Relaxed structures: C2/c Li3TaO4(001) on Pm-3m BaSnO3(100)

1 cell of Li3TaO4(001) on 2 of BaSnO3(100), with [110] along [011]; the film is strained by −2.2% and −2.5% in the plane and +2.5% along its normal. The learned potential PET-MAD placed the film on the substrate, for up to three pairs of terminations. DFT then relaxed up to 6 Å on each side of the interface, with the rest of the substrate held and the rest of the film rigid, and the same atoms of each slab alone.

The interface (10 Ba, 30 Li, 70 O, 10 Sn and 10 Ta atoms), relaxed in r2SCAN+rVV10:
130
Lattice="4.1233 4.1233 0 -4.1233 4.1233 0 0 0 53.76" pbc="T T F"
O 2.059 2.06 6.656
O 2.059 6.183 6.656
Ba -4.122 4.122 6.78
Ba 0.001 4.122 6.78
O 0 2.06 8.716
O -2.061 4.122 8.717
O 2.062 4.122 8.717
Sn -2.063 6.183 8.695
O 0 6.183 8.716
Sn 2.061 6.183 8.695
O -2.063 2.062 10.766
O 2.061 2.062 10.766
Ba -0.003 4.12 10.795
Ba 4.121 4.12 10.795
Sn -2.062 2.062 12.829
O 0 2.062 12.829
Sn 2.062 2.062 12.829
O -2.062 4.123 12.829
O 2.062 4.123 12.829
O 0 6.185 12.829
Ba 0 0 14.891
O -2.062 2.062 14.891
O 2.062 2.062 14.891
Ba 0 4.123 14.891
Sn -2.062 2.062 16.952
O 0 2.062 16.952
Sn 2.062 2.062 16.952
O -2.062 4.123 16.952
O 2.062 4.123 16.952
O 0 6.185 16.952
Ba 0 0 19.014
O -2.062 2.062 19.014
O 2.062 2.062 19.014
Ba 0 4.123 19.014
O 0 6.182 21.041
O 0 2.065 21.123
O -2.065 4.124 21.068
O 2.065 4.124 21.069
Sn -2.057 6.185 21.067
Sn 2.057 6.186 21.068
O -1.978 6.187 23.12
O 1.978 6.188 23.122
Ba 0 4.13 23.171
Ba -0.001 8.24 23.168
Sn -2.007 2.063 25.145
Sn 2.007 2.061 25.141
O -2.051 4.125 25.141
O 2.049 4.126 25.142
O 0 2.044 25.152
O 0.002 6.193 25.405
O -1.964 6.207 27.217
O 1.957 6.195 27.227
Li -2.023 4.155 27.281
Li 2.024 4.151 27.255
Li 0.009 1.917 27.418
Ta -0.006 6.357 27.51
O 0.002 8.195 27.615
O -0.027 4.229 27.67
O 0.012 6.125 29.459
Li -0.102 0.127 29.613
O 0.016 2.111 29.561
Ta 0.129 3.973 29.595
O 1.997 4.111 29.682
Li 2.15 6.089 29.663
O -1.961 4.147 29.774
Li -2.05 6.176 29.763
O -0.084 4.147 31.607
Ta -2.183 3.994 31.743
O -4.052 4.118 31.695
Li 2.18 4.247 31.732
Li 0.004 6.172 31.682
Li -0.056 1.996 31.834
O -2.064 2.121 31.773
O -2.071 6.11 31.867
O -2.025 4.222 33.723
O 2.073 4.073 33.803
Li 0.081 4.2 33.767
Ta -1.908 6.329 33.844
Li 0.024 0.024 33.945
Li 1.95 6.051 33.854
O -0.041 6.218 33.896
O 0.104 2.054 33.975
O 1.982 2.064 35.829
O -1.987 2.067 35.907
Li -2.06 4.142 35.858
Li 0.154 6.054 35.949
Ta -0.118 2.21 35.959
O -0.012 4.078 35.998
Li 2.017 4.2 36.033
O 0.002 0.093 36.082
O 0.03 1.985 37.938
Li -1.977 6.121 37.984
O 0.049 6.247 38.025
Ta -3.97 3.992 38.061
O -2.102 4.137 38.113
Li -0.113 4.269 38.07
Li -2.026 2.061 38.162
O 2.173 4.133 38.191
O 4.051 4.147 40.044
Li 0.013 2.049 40.075
O 0.075 4.103 40.123
O 2.087 2.126 40.22
Ta 1.943 3.993 40.176
Li -1.906 4.272 40.164
Li -0.042 6.126 40.251
O 2.058 6.102 40.298
O 2.102 4.21 42.149
O -2.018 4.083 42.24
Li -4.029 4.204 42.182
O -0.037 2.074 42.326
Ta -1.907 2.207 42.278
Li 0.019 4.164 42.31
Li -2.136 6.076 42.293
O 0.128 6.179 42.419
Li 2.067 4.115 44.177
O 2.005 6.179 44.241
Li -2.094 4.241 44.312
O -1.945 6.2 44.334
Li 0.147 1.907 44.428
Ta -0.074 6.36 44.46
O 0.007 8.221 44.467
O 0.046 4.179 44.561
O 0.077 6.152 46.376
O 0.085 2.046 46.501
Ta 0.107 3.915 46.476
Li 3.855 4.262 46.614
Li -2.073 2.099 46.892
Li -2.009 6.026 46.868
O -1.639 4.125 47.124
O 1.888 4.165 47.062

The strained slab of C2/c Li3TaO4(001) alone (30 Li, 40 O and 10 Ta atoms), relaxed in r2SCAN+rVV10:
80
Lattice="4.1233 4.1233 0 -4.1233 4.1233 0 0 0 33.6" pbc="T T F"
O -1.856 6.155 6.743
O 1.663 6.202 6.673
Li -2.011 4.091 6.878
Li 2.046 4.302 6.913
Li 0.318 1.934 7.188
O 4.058 4.147 7.308
Ta -0.077 6.402 7.33
O -0.043 4.178 7.43
O -0.011 6.148 9.246
O 0.026 2.106 9.344
Ta 0.108 3.966 9.344
Li -0.113 0.16 9.384
O 1.977 4.126 9.479
Li 2.126 6.087 9.503
O -1.971 4.144 9.569
Li -2.038 6.204 9.638
O -0.094 4.148 11.386
Ta -2.183 3.994 11.537
O -4.053 4.122 11.489
Li 2.165 4.245 11.52
Li 0.012 6.162 11.5
Li -0.057 2.003 11.634
O -2.07 2.119 11.569
O -2.073 6.115 11.663
O -2.028 4.224 13.519
O 2.069 4.075 13.599
Li 0.078 4.203 13.563
Li 1.946 6.053 13.65
Ta -1.912 6.331 13.64
Li 0.021 0.026 13.74
O -0.044 6.22 13.692
O 0.101 2.057 13.771
O 1.979 2.066 15.625
O -1.991 2.069 15.702
Li -2.063 4.144 15.654
Li 0.151 6.056 15.745
Ta -0.121 2.212 15.755
O -0.015 4.08 15.794
Li 2.013 4.202 15.829
O -0.001 0.096 15.878
O 0.027 1.987 17.734
Li -1.98 6.123 17.779
O 0.045 6.249 17.821
Ta -3.973 3.994 17.856
O -2.105 4.139 17.909
Li -0.116 4.271 17.866
Li -2.029 2.063 17.957
O 2.17 4.136 17.987
O 4.048 4.149 19.84
Li 0.01 2.051 19.871
O 0.072 4.105 19.919
O 2.084 2.128 20.015
Ta 1.94 3.995 19.971
Li -1.909 4.274 19.96
Li -0.045 6.128 20.047
O 2.055 6.104 20.094
O 2.099 4.213 21.945
O -2.022 4.085 22.036
Li -4.033 4.206 21.978
O -0.041 2.076 22.121
Ta -1.911 2.209 22.074
Li 0.015 4.166 22.106
Li -2.14 6.078 22.089
O 0.124 6.181 22.215
Li 2.064 4.117 23.973
O 2.002 6.181 24.036
Li -2.097 4.243 24.108
O -1.948 6.202 24.129
Li 0.144 1.909 24.223
Ta -0.077 6.362 24.256
O 0.004 8.223 24.263
O 0.042 4.181 24.357
O 0.073 6.155 26.172
O 0.081 2.049 26.297
Ta 0.104 3.917 26.271
Li 3.852 4.264 26.41
Li -2.076 2.101 26.688
Li -2.012 6.028 26.664
O -1.642 4.127 26.92
O 1.884 4.167 26.858

The interface (10 Ba, 30 Li, 70 O, 10 Sn and 10 Ta atoms), relaxed in r2SCAN+rVV10:
130
Lattice="4.1233 4.1233 0 -4.1233 4.1233 0 0 0 53.76" pbc="T T F"
O 2.059 2.06 6.65
O 2.059 6.183 6.65
Ba -4.122 4.122 6.774
Ba 0.001 4.122 6.774
O 0 2.06 8.71
O -2.061 4.122 8.71
O 2.062 4.122 8.71
Sn -2.063 6.183 8.689
O 0 6.183 8.71
Sn 2.061 6.183 8.689
O -2.063 2.062 10.76
O 2.061 2.062 10.76
Ba -0.003 4.12 10.789
Ba 4.121 4.12 10.789
Sn -2.062 2.062 12.823
O 0 2.062 12.823
Sn 2.062 2.062 12.823
O -2.062 4.123 12.823
O 2.062 4.123 12.823
O 0 6.185 12.823
Ba 0 0 14.884
O -2.062 2.062 14.884
O 2.062 2.062 14.884
Ba 0 4.123 14.884
Sn -2.062 2.062 16.946
O 0 2.062 16.946
Sn 2.062 2.062 16.946
O -2.062 4.123 16.946
O 2.062 4.123 16.946
O 0 6.185 16.946
Ba 0 0 19.008
O -2.062 2.062 19.008
O 2.062 2.062 19.008
Ba 0 4.123 19.008
O -2.064 4.125 21.034
Sn -2.061 2.068 21.06
O 0.001 2.066 21.062
O 2.064 4.124 21.118
Sn -2.061 6.181 21.061
O 0 6.183 21.062
O -2.06 2.148 23.115
O -2.061 6.102 23.115
Ba -4.118 4.125 23.165
Ba -0.008 4.125 23.161
O -0.001 2.054 25.136
Sn 2.06 2.119 25.139
O 2.043 4.126 25.144
Sn 2.06 6.132 25.134
O 0 6.199 25.136
O -2.054 4.126 25.399
O -2.054 2.165 27.21
O -2.042 6.085 27.221
Li 0.026 2.022 27.265
Li 0.028 6.219 27.257
Li 1.916 4.137 27.418
Ta -1.892 4.119 27.503
O -0.054 4.12 27.61
O -4.019 4.153 27.665
O -2.124 4.127 29.453
Li 2.055 2.065 29.649
Ta 3.973 4.007 29.592
O 2.109 4.116 29.555
Li 0.123 4.251 29.607
O -0.009 6.261 29.678
O -0.022 1.976 29.77
Li 1.98 6.115 29.772
O 0.029 0.093 31.604
Ta 0.138 2.194 31.737
O 0.012 4.063 31.696
Li -2 4.193 31.699
Li -0.111 6.065 31.731
O 2.01 2.075 31.775
Li 2.08 4.133 31.825
O -1.974 2.05 31.866
O -0.093 2.052 33.72
Li 4.112 4.13 33.75
Li -1.921 6.042 33.841
O 0.061 6.178 33.798
Ta -2.193 2.198 33.851
O -2.087 4.066 33.89
Li -0.058 4.188 33.925
O 2.05 4.205 33.974
O 2.078 6.097 35.83
Li 0.071 1.985 35.875
O 2.097 2.112 35.917
Ta 2.202 3.98 35.952
O 4.07 4.125 36.005
Li -2.188 4.256 35.962
O 0.098 4.121 36.083
Li 0.022 6.172 36.053
O 1.976 4.135 37.935
O -2 4.09 38.015
Li 2.061 6.16 37.967
O 0.012 2.114 38.111
Ta -0.132 3.981 38.067
Li -3.981 4.26 38.056
Li -2.117 6.114 38.143
O -0.017 6.09 38.19
O 0.027 4.21 40.048
Li 2.133 4.188 40.091
O 0.001 8.184 40.128
Li -0.122 1.915 40.178
O 2.011 6.206 40.221
Ta 0.143 6.316 40.168
Li -2.047 4.135 40.269
O -1.968 6.166 40.3
O -0.079 6.175 42.148
O 0.053 2.076 42.237
Li -0.018 4.13 42.188
Li -0.056 0.074 42.303
Li -1.937 1.957 42.298
Ta 1.929 2.191 42.281
O 2.055 4.062 42.326
O -2.083 4.223 42.425
O -2.05 6.111 44.243
Li 0.124 6.141 44.165
Li -0.005 2.048 44.323
O -2.026 2.156 44.347
Li 1.908 4.245 44.429
Ta -1.887 4.03 44.466
O -0.029 4.157 44.468
O -4.068 4.112 44.564
O -2.099 4.182 46.381
O 2.038 4.046 46.499
Ta 3.905 4.06 46.479
Li 0.132 4.487 46.612
Li -2.009 2.145 46.906
Li 1.848 2.056 46.867
O -0.043 1.686 47.131
O 0.09 6.422 47.082

The strained slab of C2/c Li3TaO4(001) alone (30 Li, 40 O and 10 Ta atoms), relaxed in r2SCAN+rVV10:
80
Lattice="4.1233 4.1233 0 -4.1233 4.1233 0 0 0 33.6" pbc="T T F"
O -2.152 2.312 6.718
O -2.007 5.811 6.663
Li 0.226 2.065 6.904
Li -0.047 6.283 6.859
Li 1.939 4.493 7.188
O 0.026 4.043 7.307
Ta -1.84 4.067 7.323
O 0.044 0.067 7.423
O -2.109 4.121 9.24
Ta 3.954 4.035 9.336
O 2.097 4.16 9.34
Li 0.15 4.244 9.379
Li -2.046 6.173 9.495
O -0.029 6.285 9.465
O -0.007 1.99 9.567
Li 1.948 6.15 9.653
O 0.028 0.104 11.38
Ta 0.141 2.193 11.533
O 0.012 4.066 11.489
Li -2.003 4.197 11.508
Li -0.113 6.084 11.52
O 2.014 2.082 11.572
Li 2.089 4.134 11.625
O -1.978 2.06 11.662
O -0.095 2.056 13.517
Li 4.11 4.134 13.547
Ta -2.195 2.203 13.648
Li -1.923 6.046 13.638
O 0.059 6.183 13.595
O -2.089 4.07 13.687
Li -0.06 4.193 13.722
O 2.048 4.209 13.771
O 2.076 6.101 15.627
Li 0.069 1.99 15.672
O 2.095 2.117 15.714
Ta 2.2 3.984 15.749
O 4.068 4.129 15.802
Li -2.19 4.261 15.759
O 0.096 4.126 15.88
Li 0.02 6.177 15.85
O 1.974 4.14 17.733
O -2.002 4.095 17.812
Li 2.059 6.165 17.764
Li 0.14 0.142 17.853
O 0.01 2.119 17.908
Ta -0.134 3.985 17.864
Li -2.119 6.119 17.94
O -0.019 6.095 17.986
O 0.025 4.215 19.845
Li 2.131 4.193 19.889
O -0.001 8.189 19.925
Li -0.124 1.92 19.975
O 2.009 6.211 20.018
Ta 0.141 6.321 19.965
Li -2.05 4.14 20.066
O -1.97 6.17 20.097
O -0.081 6.179 21.945
O 0.051 2.081 22.034
Li -0.02 4.135 21.985
Li -0.058 0.079 22.1
Li -1.94 1.962 22.095
Ta 1.927 2.195 22.078
O 2.053 4.067 22.123
O -2.085 4.228 22.222
O -2.052 6.116 24.04
Li 0.122 6.145 23.962
Li -0.007 2.052 24.12
O -2.028 2.161 24.144
Li 1.906 4.25 24.226
Ta -1.889 4.035 24.263
O -0.031 4.162 24.265
O -4.07 4.117 24.361
O -2.101 4.187 26.178
O 2.035 4.051 26.296
Ta 3.903 4.065 26.276
Li 0.13 4.492 26.409
Li -2.011 2.15 26.703
Li 1.846 2.06 26.664
O -0.045 1.691 26.928
O 0.088 6.427 26.879

The interface (10 Ba, 30 Li, 70 O, 10 Sn and 10 Ta atoms), relaxed in r2SCAN+rVV10:
130
Lattice="4.1233 4.1233 0 -4.1233 4.1233 0 0 0 53.76" pbc="T T F"
O -0.001 2.059 6.658
Sn 2.06 2.06 6.676
O -2.059 4.122 6.658
O 2.064 4.122 6.658
O -0.001 6.182 6.658
Sn 2.06 6.184 6.676
Ba -0.002 4.12 8.649
Ba -0.002 8.243 8.649
O -2.062 6.184 8.702
O 2.062 6.184 8.702
O 0.001 2.061 10.758
O -2.059 4.122 10.759
O 2.064 4.122 10.759
Sn -2.061 6.183 10.764
O 0.001 6.184 10.758
Sn 2.062 6.183 10.764
Ba 0 0 12.819
O -2.062 2.062 12.819
O 2.062 2.062 12.819
Ba 0 4.123 12.819
Sn -2.062 2.062 14.88
O 0 2.062 14.88
Sn 2.062 2.062 14.88
O -2.062 4.123 14.88
O 2.062 4.123 14.88
O 0 6.185 14.88
Ba 0 0 16.942
O -2.062 2.062 16.942
O 2.062 2.062 16.942
Ba 0 4.123 16.942
Sn -2.062 2.062 19.004
O 0 2.062 19.004
Sn 2.062 2.062 19.004
O -2.062 4.123 19.004
O 2.062 4.123 19.004
O 0 6.185 19.004
O 2.063 2.076 21.046
Ba -4.123 4.122 21.057
Ba 0 4.122 21.053
O 2.061 6.171 21.078
O 0.023 2.038 23.109
Sn -2.062 2.061 23.143
O -2.043 4.145 23.095
Sn -2.061 6.183 23.107
O -0.021 6.203 23.113
O 2.046 4.099 23.156
O -2.058 2.115 25.125
Ba -4.103 4.122 25.137
Ba -0.02 4.113 25.1
O -2.061 6.135 25.269
Li 2.004 6.208 27.066
O 0.132 2.208 27.325
Ta 2.098 2.154 27.296
O -0.116 5.975 27.288
O 2.188 4.055 27.394
O -2.267 4.187 27.592
Li 0.308 4.189 27.857
Li -0.204 0.43 27.962
O -2.037 6.124 29.366
Li 0.019 6.155 29.492
O -2.068 2.151 29.567
Ta -1.967 4.015 29.553
Li 0.082 2.162 29.688
O -0.077 4.142 29.666
Li 1.984 4.254 29.666
O 0.056 0.076 29.761
Li 2.061 2.082 31.644
O -2.166 4.187 31.557
Ta 3.993 4.03 31.747
O 2.123 4.149 31.675
Li 0.105 4.299 31.71
Li 2.003 6.161 31.757
O -0.015 6.288 31.775
O -0.014 2.024 31.86
O 0.028 0.142 33.714
Ta 0.144 2.248 33.834
O 0.002 4.116 33.793
Li -1.99 4.243 33.757
Li -0.121 6.094 33.844
O 2.011 2.138 33.886
Li 2.077 4.19 33.935
O -1.967 2.097 33.965
Li -0.007 0.061 35.849
O -0.088 2.107 35.819
Ta -2.189 2.253 35.949
Li -1.916 6.097 35.939
O 0.065 6.233 35.897
O -2.083 4.121 35.989
Li -0.054 4.243 36.023
O 2.054 4.26 36.072
O 2.082 6.152 37.928
Li 0.075 2.04 37.974
O 2.101 2.167 38.015
O -0.049 0.056 38.103
Ta 2.206 4.035 38.051
Li -2.183 4.312 38.06
O 0.102 4.176 38.181
Li 0.026 6.227 38.152
O 1.98 4.19 40.034
Li -2.058 2.092 40.065
O -1.996 4.146 40.113
Li 0.146 0.192 40.155
Li 2.011 2.046 40.241
O 0.016 2.169 40.21
Ta -0.128 4.036 40.166
O -0.013 6.145 40.288
O 0.031 4.253 42.139
O -4.089 4.126 42.23
Li 2.146 4.247 42.172
Li -0.084 1.996 42.283
O -2.108 2.116 42.316
Li -2.052 4.207 42.301
Ta 0.145 6.374 42.268
O -1.943 6.222 42.41
Li -0.004 4.158 44.167
O -0.066 6.222 44.231
Li -0.041 0.161 44.302
O 0.108 2.12 44.324
Li -1.924 1.95 44.418
Ta 1.979 2.279 44.45
O 2.06 4.141 44.457
O -2.025 4.222 44.551
O -1.994 6.195 46.366
O -1.986 2.089 46.491
Ta -1.964 3.958 46.466
Li 1.784 4.305 46.604
Li 0.043 1.946 46.858
Li -0.021 6.265 46.882
O -3.71 4.168 47.114
O -0.183 4.207 47.053
